Relaxed structures from a DFT study of gaseous FeCpCl(CO); name: carbonylchloro(cyclopentadienyl)iron

They can include metastable forms and fragments. An ion may have rearranged or come apart. Learned potentials proposed many of the starting structures.

The neutral form of FeCpCl(CO) (6 C, 1 Cl, 1 Fe, 5 H and 1 O atoms, triplet), relaxed in ωB97X-D3(BJ):
14
pbc="F F F"
Fe -0.762 0.449 0.338
C 0.543 -1.286 0.665
C -0.268 -1.498 -0.488
C 0.056 -0.507 -1.459
C 0.993 0.376 -0.878
C 1.297 -0.111 0.45
H 0.516 -1.879 1.579
H -1.012 -2.284 -0.606
H -0.406 -0.404 -2.441
H 1.441 1.25 -1.352
H 2.012 0.335 1.142
Cl -2.894 0.151 0.706
C -0.751 2.172 0.974
O -0.764 3.235 1.37

The cation of FeCpCl(CO) (6 C, 1 Cl, 1 Fe, 5 H and 1 O atoms, charge +1, quartet), relaxed in ωB97X-D3(BJ):
14
pbc="F F F"
Fe -0.901 0.348 0.338
C 0.583 -1.274 0.675
C -0.23 -1.525 -0.484
C 0.041 -0.512 -1.471
C 0.915 0.412 -0.891
C 1.254 -0.067 0.46
H 0.599 -1.878 1.584
H -0.917 -2.364 -0.608
H -0.422 -0.446 -2.457
H 1.31 1.316 -1.358
H 1.94 0.427 1.15
Cl -2.93 0.059 0.707
C -0.662 2.227 0.989
O -0.58 3.278 1.367

The anion of FeCpCl(CO) (6 C, 1 Cl, 1 Fe, 5 H and 1 O atoms, charge -1, quartet), relaxed in ωB97X-D3(BJ):
14
pbc="F F F"
Fe -0.93 0.627 0.378
C 1.363 0.163 -0.68
C 1.338 -0.279 0.669
C 0.317 -1.269 0.793
C -0.302 -1.419 -0.481
C 0.34 -0.521 -1.387
H 2.004 0.95 -1.083
H 1.994 0.069 1.47
H 0.045 -1.81 1.7
H -1.127 -2.094 -0.712
H 0.094 -0.392 -2.443
Cl -2.944 -0.035 1.451
C -1.05 2.429 0.212
O -1.142 3.582 0.112
